Relaxed structures from a DFT study of MoF6 adsorbed on fluorinated β-Ga2O3(010), with 2.9 terminal F and 8.7 bridging F per nm²

They can include metastable forms and reference structures, such as a clean host or a free molecule. Learned potentials proposed many of the starting structures, and made any amorphous part.

A slab (F38Ga48MoO56), relaxed in r2SCAN+rVV10 with the first 48 atoms held:
143
Lattice="11.595 0 0 -2.9132 11.8541 0 0 0 31" pbc="T T F"
F 0.421 1.846 5.002
F 6.207 1.847 5.006
F 2.45 10.017 5.001
F 8.243 10.016 5
F 1.438 5.93 5.186
F 7.235 5.929 5.186
F 4.337 5.929 5.371
F 10.134 5.93 5.371
Ga 0.072 5.023 6.224
Ga 5.868 5.022 6.224
Ga 2.802 6.839 6.224
Ga 8.6 6.838 6.224
F 1.545 0.019 6.572
F 7.342 0.02 6.572
Ga 1.179 1.976 6.566
Ga 6.975 1.976 6.567
O 1.456 3.825 6.609
F 4.438 3.794 6.647
O 7.253 3.825 6.608
F 10.237 3.793 6.646
O 1.418 8.035 6.608
O 7.216 8.034 6.609
F -1.565 8.067 6.646
F 4.232 8.066 6.645
Ga 1.692 9.885 6.566
Ga 7.489 9.884 6.566
F 1.327 11.842 6.574
F 7.125 11.844 6.573
O 0.003 5.939 7.832
O 2.871 5.923 7.832
O 5.801 5.938 7.832
O 8.669 5.922 7.832
O 2.711 2.022 7.922
O 8.508 2.022 7.923
Ga 2.882 4.02 7.894
Ga 8.68 4.019 7.893
Ga -0.009 7.841 7.893
Ga 5.79 7.84 7.894
O 0.161 9.838 7.921
O 5.959 9.839 7.92
Ga 4.268 1.071 8.055
Ga 10.066 1.071 8.054
O 0.104 1.823 8.086
O 5.9 1.823 8.087
O 2.77 10.037 8.085
O 8.567 10.038 8.085
Ga -1.396 10.79 8.053
Ga 4.402 10.79 8.053
Ga 5.769 4.847 9.318
Ga -0.035 4.852 9.322
Ga 2.905 7.015 9.32
Ga 8.709 7.01 9.323
O 4.161 3.971 9.368
O 9.957 3.971 9.376
O -1.283 7.895 9.375
O 4.512 7.892 9.374
O 1.539 3.848 9.467
O 7.339 3.847 9.468
O 1.336 8.02 9.474
O 7.134 8.01 9.467
O 4.261 0.072 9.606
O 10.067 0.058 9.587
Ga 1.344 1.855 9.562
Ga 7.139 1.853 9.556
Ga 1.53 10.015 9.568
Ga 7.331 10.001 9.561
O -1.393 11.799 9.588
O 4.415 11.795 9.584
Ga 2.985 4.077 10.869
Ga 8.784 4.074 10.895
O 0.062 5.88 10.859
O 5.863 5.869 10.86
O 2.807 5.991 10.864
O 8.606 5.988 10.863
Ga -0.112 7.796 10.896
Ga 5.688 7.78 10.888
O 2.795 2.087 10.999
O 8.595 2.083 10.975
O 0.083 9.783 10.995
O 5.884 9.767 10.983
Ga 10.163 1.079 11.129
O 5.974 1.949 11.064
O 0.171 1.966 11.077
O 2.689 9.925 11.092
O 8.504 9.891 11.078
Ga -1.49 10.781 11.131
Ga 4.312 10.772 11.124
Ga 4.368 1.071 11.178
O 4.229 4.122 12.354
O 10.008 4.122 12.384
Ga 0.037 4.878 12.395
Ga 5.87 4.858 12.391
Ga 2.807 7.007 12.395
Ga 8.611 6.989 12.402
O -1.349 7.734 12.375
O 4.446 7.737 12.364
Ga 7.255 1.895 12.543
O 1.6 3.93 12.502
O 7.419 3.908 12.517
O 7.055 7.943 12.53
O 1.256 7.952 12.539
O 1.459 0.018 12.619
Ga 1.442 1.916 12.56
Ga 7.23 9.943 12.559
Ga 1.432 9.98 12.593
O 4.377 11.85 12.61
O 7.226 11.844 12.618
O 4.311 0.032 12.712
F 5.69 2.119 13.694
O 8.674 2.099 13.833
F -0.11 2.152 13.805
Ga 3.104 3.971 13.809
F 2.996 9.693 13.781
F 8.785 9.717 13.807
O 2.832 2.16 13.887
Ga 8.91 3.949 13.899
F 0.104 5.939 13.888
F 2.784 5.89 13.888
F 5.876 5.941 13.873
F 8.562 5.915 13.889
Ga -0.271 7.904 13.889
Ga 5.525 7.9 13.878
O -0.005 9.747 13.851
O 5.812 9.74 13.854
Ga 10.064 0.911 14.224
Ga 4.437 10.943 14.227
Ga -1.385 10.953 14.226
Ga 4.267 0.977 14.358
F -0.001 0.009 15.076
F 2.998 11.808 15.082
F 2.842 -0.001 15.273
F 5.834 11.848 15.267
F 4.017 4.249 15.392
F 4.742 7.738 15.432
F 9.655 4.09 15.472
F -1.006 7.749 15.463
F 6.456 3.708 15.564
F 4.549 1.93 16.027
Mo 5.288 3.55 16.998
F 5.448 5.356 16.975
F 6.44 2.198 17.416
F 3.594 3.41 17.645
F 5.691 3.889 18.751

A slab (F38Ga48MoO56), relaxed in r2SCAN+rVV10 with the first 48 atoms held:
143
Lattice="11.595 0 0 -2.9132 11.8541 0 0 0 31" pbc="T T F"
F 0.421 1.846 5.002
F 6.207 1.847 5.006
F 2.45 10.017 5.001
F 8.243 10.016 5
F 1.438 5.93 5.186
F 7.235 5.929 5.186
F 4.337 5.929 5.371
F 10.134 5.93 5.371
Ga 0.072 5.023 6.224
Ga 5.868 5.022 6.224
Ga 2.802 6.839 6.224
Ga 8.6 6.838 6.224
F 1.545 0.019 6.572
F 7.342 0.02 6.572
Ga 1.179 1.976 6.566
Ga 6.975 1.976 6.567
O 1.456 3.825 6.609
F 4.438 3.794 6.647
O 7.253 3.825 6.608
F 10.237 3.793 6.646
O 1.418 8.035 6.608
O 7.216 8.034 6.609
F -1.565 8.067 6.646
F 4.232 8.066 6.645
Ga 1.692 9.885 6.566
Ga 7.489 9.884 6.566
F 1.327 11.842 6.574
F 7.125 11.844 6.573
O 0.003 5.939 7.832
O 2.871 5.923 7.832
O 5.801 5.938 7.832
O 8.669 5.922 7.832
O 2.711 2.022 7.922
O 8.508 2.022 7.923
Ga 2.882 4.02 7.894
Ga 8.68 4.019 7.893
Ga -0.009 7.841 7.893
Ga 5.79 7.84 7.894
O 0.161 9.838 7.921
O 5.959 9.839 7.92
Ga 4.268 1.071 8.055
Ga 10.066 1.071 8.054
O 0.104 1.823 8.086
O 5.9 1.823 8.087
O 2.77 10.037 8.085
O 8.567 10.038 8.085
Ga -1.396 10.79 8.053
Ga 4.402 10.79 8.053
Ga 5.763 4.848 9.319
Ga -0.031 4.851 9.321
Ga 2.911 7.012 9.322
Ga 8.703 7.012 9.323
O 4.158 3.971 9.375
O 9.958 3.973 9.369
O -1.285 7.889 9.376
O 4.514 7.896 9.374
O 1.538 3.846 9.471
O 7.338 3.85 9.466
O 1.335 8.009 9.467
O 7.135 8.018 9.472
O 4.265 0.058 9.587
O 10.065 0.07 9.605
Ga 1.334 1.855 9.564
Ga 7.144 1.856 9.557
Ga 1.532 10 9.559
Ga 7.332 10.013 9.568
O -1.389 11.797 9.587
O 4.408 11.798 9.585
Ga 2.983 4.074 10.89
Ga 8.787 4.076 10.879
O 0.067 5.867 10.864
O 5.859 5.879 10.855
O 2.81 5.989 10.863
O 8.602 5.992 10.868
Ga -0.11 7.779 10.89
Ga 5.69 7.792 10.892
O 2.792 2.083 10.979
O 8.591 2.084 10.975
O 0.083 9.77 10.984
O 5.887 9.778 10.992
Ga 4.363 1.082 11.127
O 0.169 1.958 11.085
O 5.968 1.963 11.072
O 2.706 9.891 11.074
O 8.496 9.91 11.091
Ga -1.486 10.775 11.129
Ga 4.31 10.772 11.122
Ga 10.159 1.071 11.176
O 4.22 4.112 12.369
O 10.001 4.142 12.372
Ga 0.056 4.85 12.397
Ga 5.841 4.874 12.387
Ga 2.819 6.998 12.396
Ga 8.618 6.993 12.407
O -1.343 7.734 12.376
O 4.457 7.737 12.372
Ga 7.248 1.904 12.543
O 1.619 3.909 12.531
O 7.395 3.922 12.506
O 7.068 7.945 12.545
O 1.269 7.96 12.523
O 1.483 0.001 12.618
O 7.254 0.006 12.609
Ga 1.456 1.902 12.558
Ga 1.43 9.948 12.554
Ga 7.234 9.967 12.587
O 1.423 11.846 12.616
O 10.137 0.014 12.697
F -0.056 2.119 13.796
O 2.891 2.104 13.834
F 5.705 2.14 13.803
O 8.698 2.123 13.782
F 0.164 5.968 13.849
F 2.987 9.711 13.808
O 5.798 9.742 13.846
F 8.798 9.697 13.806
Ga 3.14 3.954 13.884
Ga 8.857 3.966 13.851
F 2.812 5.923 13.88
F 5.91 5.932 13.882
F 8.62 5.903 13.919
Ga -0.251 7.905 13.879
Ga 5.538 7.897 13.886
O 0.01 9.748 13.856
Ga 4.27 0.909 14.224
Ga 4.41 10.943 14.214
Ga -1.374 10.95 14.232
Ga 10.072 0.959 14.338
F 10.353 4.191 15.111
F -2.854 11.818 15.107
F 2.864 11.853 15.075
F 2.918 0.003 15.268
F 5.705 11.851 15.259
F 3.832 4.093 15.48
F -0.975 7.702 15.459
F 4.825 7.744 15.472
F 8.146 3.857 15.717
F 10.059 1.968 16.106
Mo 9.718 3.716 16.977
F 9.406 5.492 16.959
F -0.066 3.594 17.076
F 8.446 2.655 17.722
F 9.977 4.046 18.757
